Relaxed structures: amorphous Ge35Te49Se16

A learned potential made each cell by melting and quenching, and DFT then relaxed it at 0 K.

A cell of the glass, with its volume free (35 Ge, 16 Se and 49 Te atoms), relaxed in r2SCAN+rVV10:
100
Lattice="14.828 0 0 0 14.828 0 0 0 14.828" pbc="T T T"
Te 7.907 11.158 0.249
Ge 13.048 6.668 0.268
Te 3.646 8.946 0.341
Ge 14.734 12.278 0.414
Ge 14.025 4.293 0.537
Ge 10.234 9.677 0.837
Te 10.178 3.48 1.072
Se 2.925 1.62 1.444
Ge 13.851 0.251 1.806
Ge 3.155 13.96 1.799
Se 8.078 14.764 1.9
Ge 2.019 7.449 1.976
Se 12.4 7.909 2.143
Te 5.694 3.083 2.254
Te 4.527 10.808 2.314
Te 11.509 14.047 2.326
Te 8.019 4.626 2.388
Ge 9.931 1.298 2.574
Te 13.586 2.704 2.612
Ge 7.241 10.668 2.873
Te 0.712 13.503 3.054
Te 7.532 8.027 3.186
Se 1.285 9.572 3.263
Te 10.561 10.786 3.28
Ge 6.425 0.81 3.382
Ge 13.987 6.338 3.358
Se 4.101 7.048 3.428
Te 4.593 13.977 4.145
Te 1.502 4.244 4.333
Ge 9.625 8.692 4.55
Se 12.203 5.139 4.586
Ge 14.819 8.209 4.848
Ge 3.374 9.647 4.75
Te 9.902 2.227 5.039
Ge 3.076 6.053 5.297
Ge 7.779 0.815 5.439
Ge 10.898 6.813 5.609
Te 12.715 14.642 5.645
Te 13.146 9.926 5.871
Te 2.042 11.854 5.976
Te 8.552 13.208 5.989
Te 1.671 0.694 6.229
Ge 1.025 3.194 6.689
Te 8.87 5.54 6.693
Se 8.94 9.67 6.656
Te 4.729 4.753 6.821
Te 1.747 7.781 6.755
Se 6.282 1.561 7.127
Ge 10.702 13.983 7.206
Te 13.401 3.513 7.471
Te 12.366 7.857 7.52
Ge 14.429 14.636 7.577
Ge 8.322 7.745 7.948
Se 5.577 11.895 7.899
Ge 3.233 11.762 8.269
Te 2.619 4.292 8.514
Te 11.563 11.887 8.487
Te 5.823 7.914 8.636
Te 0.028 10.075 8.899
Te 10.181 1.066 8.996
Ge 14.05 12.577 8.953
Ge 7.625 1.585 9.085
Te 13.8 1.559 9.447
Te 2.635 14.047 9.396
Ge 6.288 10.333 9.531
Se 8.517 11.114 9.739
Se 7.197 3.812 9.879
Te 2.519 9.999 10.099
Te 9.687 7.355 10.18
Se 6.071 0.191 10.439
Se 10.934 3.86 10.504
Ge 4.619 2.443 10.827
Te 14.558 5.508 10.817
Te 13.826 13.574 11.351
Ge 9.225 9.599 11.455
Ge 8.823 4.555 11.672
Ge 1.598 13.695 11.753
Te 5.267 10.638 11.914
Te 11.732 10.122 11.99
Ge 12.404 4.75 12.108
Te 3.584 6.787 12.082
Te 2.082 1.475 12.227
Te 9.29 13.425 12.473
Ge 7.138 0.055 12.604
Ge 1.207 6.205 12.876
Ge 7.317 9.479 13.111
Se 5.24 3.08 13.225
Te 10.615 0.823 13.471
Te 8.143 2.292 13.541
Se 13.067 2.978 13.578
Te 10.968 6.382 13.567
Te 2.01 11.883 13.582
Te 7.197 7.02 13.855
Te 0.009 8.221 14.029
Ge 3.894 1.297 14.113
Te 5.245 13.904 14.171
Te 11.732 11.599 14.338
Se 14.361 14.62 14.404
Ge 4.68 6.411 14.573
Te 1.709 4.43 14.738

A cell of the glass, with its volume free (35 Ge, 16 Se and 49 Te atoms), relaxed in r2SCAN+rVV10:
100
Lattice="14.7747 0 0 0 14.7747 0 0 0 14.7747" pbc="T T T"
Te 8.758 12.015 0.12
Ge 4.659 8.793 0.229
Ge 4.62 1.776 0.349
Ge 6.698 13.52 0.792
Te 7.195 1.25 0.91
Te 5.149 4.384 0.933
Ge 8.038 6.28 1.024
Ge 2.155 4.855 1.418
Se 10.421 7.109 1.429
Te 2.974 10.322 1.553
Ge 12.508 2.946 1.671
Te 14.02 5.325 1.69
Te 1.954 14.553 1.669
Te 6.685 8.526 1.809
Te 10.481 0.431 2.119
Te 14.663 12.834 2.465
Te 13.186 9.675 2.572
Se 5.896 12.586 2.786
Ge 10.058 12.083 3.042
Se 2.16 3.061 3.232
Ge 10.961 4.521 3.29
Te 8.204 4.66 3.316
Ge 12.732 14.441 3.33
Ge 11.054 8.357 3.367
Te 13.829 1.959 3.948
Se 2.137 6.796 3.916
Ge 7.922 13.184 4.045
Te 9.084 9.77 4.282
Se 4.299 10.087 4.612
Te 7.517 0.949 4.761
Ge 2.511 4.653 4.935
Te 3.494 14.282 4.912
Te 11.748 6.462 5.094
Te 14.208 9.442 5.119
Te 11.698 13.033 5.244
Ge 2.396 11.686 5.344
Te 11.394 2.751 5.382
Ge 3.499 8.055 5.441
Ge 8.937 6.195 5.466
Te 5.777 6.821 5.51
Te 4.936 4.225 5.824
Ge 14.25 12.042 5.861
Ge 5.843 14.449 6.25
Te 7.138 12.212 6.351
Te 8.875 3.817 6.798
Te 0.735 4.396 6.874
Ge 10.003 8.341 7.23
Ge 2.658 14.277 7.435
Se 2.35 8.288 7.543
Te 0.214 0.459 7.78
Se 2.892 11.953 7.794
Se 6.195 9.077 8.049
Te 10.413 0.246 8.113
Se 13.514 11.242 8.117
Te 4.77 0.96 8.307
Te 12.354 7.911 8.731
Te 9.667 10.702 8.819
Ge 8.019 1.152 9.01
Ge 4.224 8.168 9.047
Ge 9.866 4.637 9.093
Ge 2.089 4.927 9.076
Te 8.561 6.891 9.2
Ge 13.952 13.283 9.199
Te 4.598 5.605 9.446
Te 12.407 5.195 9.526
Se 5.958 12.532 9.494
Ge 7.184 10.51 9.694
Se 2.282 2.799 10.156
Te 11.791 14.217 10.404
Ge 10.391 8.559 10.544
Te 8.697 3.094 10.808
Te 0.909 12.369 10.904
Te 13.283 2.304 11.022
Te 0.841 6.294 10.977
Te 3.424 9.575 11.05
Te 7.507 14.002 10.958
Ge 4.71 14.557 11.387
Se 7.52 10.11 12.008
Ge 3.345 3.754 12.12
Te 11.52 11.068 12.144
Te 1.508 14.744 12.215
Ge 14.491 4.348 12.374
Te 6.505 6.654 12.364
Te 5.405 2.186 12.532
Ge 5.446 9.035 12.615
Se 9.863 0.723 12.987
Ge 11.831 2.112 13.183
Se 12.935 7.817 13.18
Ge 4.435 5.578 13.463
Te 4.93 12.841 13.676
Te 12.834 12.857 13.778
Te 1.537 3.07 13.95
Te 10.75 4.341 13.985
Ge 13.066 5.601 14.043
Te 1.395 10.865 14.08
Te 10.941 9.182 14.207
Ge 2.347 13.284 14.212
Se 2.937 7.222 14.277
Ge 10.591 13.895 14.623
Se 13.466 1.326 14.714

A cell of the glass, with its volume free (35 Ge, 16 Se and 49 Te atoms), relaxed in r2SCAN+rVV10:
100
Lattice="14.7597 0 0 0 14.7597 0 0 0 14.7597" pbc="T T T"
Se 12.713 6.332 0.238
Te 11.797 13.029 0.268
Te 2.285 1.081 0.361
Se 5.57 12.914 0.575
Ge 14.479 14.186 0.581
Te 12.025 2.51 0.698
Te 0.931 11.704 0.913
Ge 5.849 7.255 1.065
Se 8.057 8.1 1.066
Te 4.296 9.344 1.199
Se 8.525 4.44 1.321
Te 5.223 2.133 1.458
Ge 9.537 2.275 1.454
Te 8.852 11.427 1.699
Te 13.168 10.121 1.846
Se 0.435 3.643 2.338
Ge 10.264 13.573 2.475
Ge 5.527 14.424 2.472
Ge 12.568 6.62 2.614
Ge 6.788 3.805 2.824
Se 11.156 8.523 2.787
Ge 2.143 0.524 2.946
Ge 8.454 7.216 3.343
Ge 6.628 11.279 3.296
Se 3.51 13.363 3.307
Te 14.475 14.424 3.331
Te 5.615 6.106 3.423
Ge 8.996 1.036 3.645
Te 0.201 7.185 3.608
Te 11.572 4.55 3.752
Ge 13.649 2.742 3.989
Se 11.465 12.289 4.182
Ge 1.521 4.681 4.271
Te 3.477 2.31 4.495
Te 7.17 13.822 4.486
Te 3.366 9.056 4.926
Te 7.659 2.93 5.047
Te 7.803 9.498 5.051
Te 14.583 10.869 5.162
Te 10.902 1.4 5.424
Ge 14.002 8.361 5.773
Ge 2.614 11.46 5.918
Te 11.459 8.277 6.142
Ge 11.242 13.684 6.094
Te 3.763 5.373 6.391
Ge 5.469 9.442 6.404
Te 0.076 3.504 6.599
Ge 2.214 1.865 6.767
Se 7.751 6.021 6.753
Te 5.307 11.99 6.98
Se 1.976 14.292 7.026
Te 9.085 12.732 7.179
Te 13.346 14.176 7.526
Ge 14.079 11.662 7.639
Te 11.406 4.994 7.874
Te 0.445 7.78 7.938
Ge 5.688 5.939 7.99
Ge 1.978 4.758 8.364
Se 6.246 0.515 8.51
Se 9.664 1.889 8.512
Ge 9.202 6.194 8.62
Ge 12.446 8.214 8.701
Te 1.745 11.116 8.678
Se 3.043 2.501 8.848
Te 5.257 8.359 8.823
Se 12.372 10.759 8.89
Ge 8.492 14.558 8.99
Ge 2.581 13.59 9.268
Te 9.517 8.669 9.364
Te 6.143 11.49 9.788
Te 5.808 4.229 9.936
Ge 5.011 13.881 10.007
Ge 11.839 4.097 10.311
Ge 8.152 5.047 10.544
Te 13.705 2.385 10.818
Te 9.504 2.798 10.987
Te 1.134 5.326 11.097
Te 11.702 0.371 11.317
Te 9.023 13.493 11.287
Te 1.217 14.422 11.448
Te 12.55 6.289 11.52
Ge 10.354 7.686 11.685
Te 14.137 12.37 11.723
Te 3.205 10.911 11.97
Te 5.146 0.383 12.244
Te 4.011 7.266 12.304
Te 2.643 3.364 12.423
Te 7.109 10.556 12.601
Te 8.404 6.332 12.769
Te 11.092 9.757 13.07
Se 0.333 8.535 13.232
Ge 0.902 10.831 13.201
Ge 4.85 9.472 13.405
Ge 3.48 13.623 13.769
Ge 11.123 0.555 13.914
Te 0.753 4.76 13.941
Te 5.133 5.432 14.047
Ge 7.825 12.803 14.194
Se 8.758 0.923 14.356
Ge 13.042 8.65 14.432

A cell of the glass, with its volume free (35 Ge, 16 Se and 49 Te atoms), relaxed in r2SCAN+rVV10:
100
Lattice="14.8647 0 0 0 14.8647 0 0 0 14.8647" pbc="T T T"
Se 9.606 7.241 0.196
Se 6.032 14.241 0.216
Te 9.073 11.483 0.357
Ge 8.38 13.997 0.36
Se 3.093 12.075 0.822
Te 4.033 8.473 0.981
Ge 2.8 1.159 1.125
Te 0.037 6.254 1.198
Ge 14.343 0.119 1.376
Te 11.92 1.288 1.411
Ge 5.396 6.179 1.538
Te 6.802 10.825 1.791
Se 8.475 4.237 1.877
Ge 14.553 10.579 1.891
Se 0.78 1.912 2.178
Te 3.326 4.447 2.234
Ge 9.994 6.132 2.326
Te 12.131 9.627 2.417
Se 8.806 0.129 2.625
Ge 12.385 5.263 2.612
Ge 11.169 13.742 2.847
Te 4.534 1.631 3.042
Te 14.654 12.996 3.019
Ge 6.739 7.796 3.433
Te 1.567 9.553 3.415
Te 4.93 13.608 3.485
Te 12.036 2.818 3.739
Te 9.329 8.006 4.009
Ge 7.492 13.737 4.295
Te 3.472 6.138 4.688
Ge 12.756 9.016 4.843
Te 5.279 9.725 4.772
Te 13.182 6.395 5.046
Te 9.042 11.729 4.961
Te 6.426 5.415 5.205
Te 11.646 14.641 5.354
Ge 0.109 9.841 5.524
Te 3.672 13.605 5.996
Se 7.439 0.42 6.114
Te 9.096 4.289 6.055
Te 0.689 3.253 6.306
Ge 7.17 10.478 6.327
Ge 2.968 4.469 6.646
Ge 12.421 12.465 6.626
Se 4.569 2.715 6.688
Te 11.276 10.061 6.706
Te 0.118 12.105 6.789
Se 0.915 8.143 7.004
Ge 12.322 4.847 7.307
Ge 5.853 14.052 7.392
Ge 6.352 6.835 7.5
Se 4.258 7.932 7.516
Te 8.28 8.537 7.684
Te 6.53 11.79 8.468
Se 2.019 14.728 8.462
Ge 3.65 1.56 8.569
Ge 8.812 4.37 8.626
Ge 0.354 3.258 8.879
Te 3.212 5.929 8.85
Te 11.667 13.325 8.967
Te 10.697 6.226 9.132
Te 14.257 5.669 9.236
Te 1.216 9.458 9.176
Te 13.352 1.562 9.274
Se 5.616 0.484 9.38
Te 6.51 5.143 9.489
Te 9.412 2.018 9.601
Te 13.534 9.238 10.189
Te 2.548 3.159 10.352
Ge 13.25 11.815 10.508
Ge 9.71 11.274 10.61
Ge 1.23 0.182 10.891
Ge 12.278 5.021 10.937
Te 0.805 12.383 11.185
Te 8.012 13.256 11.419
Ge 12.334 2.527 11.589
Te 8.896 8.769 11.576
Te 4.306 8.951 11.669
Ge 8.495 2.225 12.049
Se 6.165 2.251 12.056
Ge 5.43 11.424 12.125
Te 3.6 14.359 12.216
Te 1.778 6.729 12.466
Te 11.61 11.679 12.609
Te 11.79 14.69 12.682
Se 12.444 6.53 12.771
Se 9.7 4.109 12.911
Ge 9.226 0.041 13.014
Te 14.512 3.012 13.09
Te 6.687 9.13 13.127
Ge 14.509 5.578 13.537
Te 5.955 5.516 13.775
Se 0.053 14.098 14.108
Te 3.256 3.09 14.288
Te 0.262 10.031 14.284
Ge 5.931 2.83 14.485
Ge 2.433 14.027 14.506
Ge 8.427 5.261 14.593
Ge 5.287 11.926 14.684
Ge 1.699 7.889 14.808

A cell of the glass, with its volume free (35 Ge, 16 Se and 49 Te atoms), relaxed in r2SCAN+rVV10:
100
Lattice="14.9391 0 0 0 14.9391 0 0 0 14.9391" pbc="T T T"
Se 6.376 11.536 0.005
Ge 5.114 3.436 0.276
Se 6.663 5.314 0.259
Te 12.77 6.333 0.395
Se 6.404 1.212 0.532
Te 14.65 9.916 0.469
Se 2.059 5.531 0.62
Te 10.525 1.742 0.7
Ge 8.862 5.078 1.323
Ge 4.73 10.462 1.35
Ge 4.473 14.43 1.454
Te 0.764 1.849 1.649
Te 8.819 8.012 1.674
Ge 11.305 14.138 1.812
Ge 3.084 7.238 1.935
Ge 8.32 1.114 1.982
Te 2.744 12.113 2.061
Ge 1.849 4.106 2.509
Te 8.83 13.594 2.634
Ge 3.002 1.057 2.687
Te 11.757 11.486 2.808
Te 4.362 3.3 3.01
Ge 10.566 9.138 3.292
Te 1.547 8.657 3.426
Se 11.526 4.693 3.615
Te 4.894 6.452 3.602
Se 5.679 13.998 3.578
Te 7.89 3.047 3.689
Te 5.786 9.951 3.723
Se 12.685 8.147 3.863
Ge 4.32 12.108 4.176
Te 11.582 0.792 4.435
Te 0.725 5.124 4.632
Ge 10.248 3.04 4.821
Te 14.14 2.785 4.904
Te 2.902 0.146 5.108
Ge 3.678 8.51 5.13
Ge 11.822 6.436 5.238
Se 9.314 9.478 5.344
Te 12.895 12.22 5.741
Se 7.762 6.06 5.791
Ge 9.731 7.312 6.274
Te 2.838 11.579 6.283
Te 7.449 13.127 6.438
Te 0.556 0.977 6.452
Ge 11.532 14.276 6.664
Te 6.148 2.548 7.146
Te 13.51 5.632 7.092
Ge 11.936 10.006 7.138
Te 4.028 4.243 7.156
Te 10.339 3.455 7.414
Ge 7.917 4.417 7.535
Se 2.058 6.992 7.525
Te 5.781 8.632 7.691
Ge 9.605 13.401 7.935
Ge 4.576 10.935 8.153
Te 12.845 0.668 8.448
Te 14.402 9.953 8.437
Ge 14.802 7.419 8.551
Te 10.635 7.446 8.704
Te 6.038 12.972 8.83
Ge 3.614 7.939 9.081
Te 10.518 11.296 9.053
Se 7.212 5.323 9.626
Te 2.826 14.246 9.71
Te 8.815 0.123 9.776
Ge 3.531 4.134 9.765
Ge 10.842 1.879 9.903
Te 1 3.602 10.088
Te 3.047 10.234 10.147
Ge 8.553 7.21 10.257
Ge 14.86 5.911 10.617
Se 12.598 5.085 10.779
Te 7.034 9.338 10.911
Te 0.301 14.481 10.86
Te 5.344 2.752 11.073
Te 4.091 6.351 11.053
Te 13.814 11.372 11.561
Ge 4.064 0.593 11.68
Te 12.129 9.221 12.084
Te 12.17 1.128 12.256
Se 8.609 2.732 12.318
Se 5.959 14.185 12.344
Te 1.068 7.333 12.506
Se 8.745 10.329 12.516
Te 9.746 6.788 12.581
Ge 12.135 3.743 12.764
Ge 9.58 0.637 13.209
Ge 1.163 14.117 13.324
Te 2.643 11.97 13.508
Ge 9.808 4.272 13.736
Ge 13.832 8.114 13.715
Ge 7.764 8.415 13.713
Te 2.609 1.307 13.763
Ge 13.468 11.852 14.106
Ge 4.85 13.204 14.189
Te 14.086 4.134 14.407
Te 4.018 8.52 14.807
Te 10.963 11.911 14.918
Se 14.346 13.96 14.923

A cell of the glass, with its volume free (35 Ge, 16 Se and 49 Te atoms), relaxed in r2SCAN+rVV10:
100
Lattice="14.7297 0 0 0 14.7297 0 0 0 14.7297" pbc="T T T"
Ge 5.352 11.836 0.148
Te 3.383 3.241 0.382
Te 2.984 13.075 0.42
Te 10.322 4.873 0.535
Te 1.589 9.345 1.074
Te 13.619 11.336 1.062
Ge 1.187 2.33 1.347
Te 9.182 11.66 1.294
Te 3.41 7.212 1.535
Te 14.026 4.005 1.817
Te 6.437 4.643 1.883
Ge 7.585 9.6 1.979
Te 8.112 1.248 2.482
Te 5.175 10.555 2.462
Ge 8.761 5.779 2.577
Te 12.729 7.214 2.593
Ge 0.468 6.081 3.022
Te 13.262 0.065 3.139
Te 4.603 0.968 3.096
Ge 14.045 9.512 3.235
Te 1.821 0.825 3.398
Te 9.319 13.586 3.377
Ge 10.469 2.597 3.471
Ge 5.323 3.382 3.912
Te 8.597 8.088 3.855
Te 11.706 11.002 4.099
Se 3.484 4.862 4.265
Te 1.322 11.875 4.335
Se 9.512 4.612 4.5
Ge 5.952 12.694 4.574
Ge 13.632 12.781 4.754
Te 13.211 1.687 5.552
Se 7.013 10.645 5.607
Te 0.013 5.188 5.679
Te 10.488 1.408 5.926
Se 6.612 3.438 5.931
Ge 2.327 3.948 6.103
Se 13.93 8.83 6.283
Ge 1.168 10.197 6.35
Se 4.069 12.525 6.349
Te 3.039 8.294 6.465
Te 7.187 0.151 6.596
Te 2.9 1.366 6.621
Te 10.604 10.689 6.66
Se 11.036 6.509 6.846
Te 6.739 6.986 7.212
Ge 5.389 1.922 7.348
Te 13.672 13.281 7.286
Ge 5.764 11.366 7.45
Ge 1.01 6.767 7.751
Ge 10.904 13.221 7.782
Ge 9.057 6.332 8.116
Se 2.797 4.891 8.248
Ge 12.886 10.168 8.153
Te 13.682 2.998 8.352
Te 7.514 13.007 8.571
Se 8.903 4.005 8.729
Ge 11.686 7.95 8.706
Te 1.34 11.335 8.698
Ge 3.047 9.375 8.966
Ge 1.649 2.702 9.182
Se 5.31 10.043 9.384
Se 5.462 2.323 9.717
Te 5.942 6.555 9.828
Se 9.565 7.837 9.911
Se 11.009 11.856 9.887
Te 13.292 6.248 10.109
Te 13.187 0.969 10.241
Ge 7.04 4.165 10.223
Te 9.442 1.024 10.392
Te 0.981 14.57 10.418
Te 2.36 7.723 10.942
Ge 6.485 14.493 11.049
Te 4.069 13.057 11.136
Ge 10.865 5.408 11.28
Ge 10.012 13.371 11.396
Te 1.452 3.776 11.743
Ge 14.538 7.968 11.721
Se 13.648 10.197 11.861
Te 7.809 12.244 12.277
Ge 1.671 1.3 12.538
Ge 9.94 2.319 12.657
Te 8.116 4.247 12.74
Te 12.243 3.505 12.769
Se 4.813 5.799 12.947
Te 4.521 10.004 12.991
Te 11.898 13.795 13.075
Ge 3.699 14.68 13.113
Te 5.93 1.194 13.489
Ge 11.233 6.691 13.499
Ge 1.978 10.906 13.558
Ge 2.467 5.467 13.884
Se 10.543 9.02 14.018
Ge 12.838 9.597 14.043
Te 13.874 7.146 14.283
Ge 5.01 7.744 14.275
Te 0.011 0.661 14.422
Te 7.548 7.948 14.644
Ge 7.369 13.595 14.632
Te 10.088 0.58 14.682
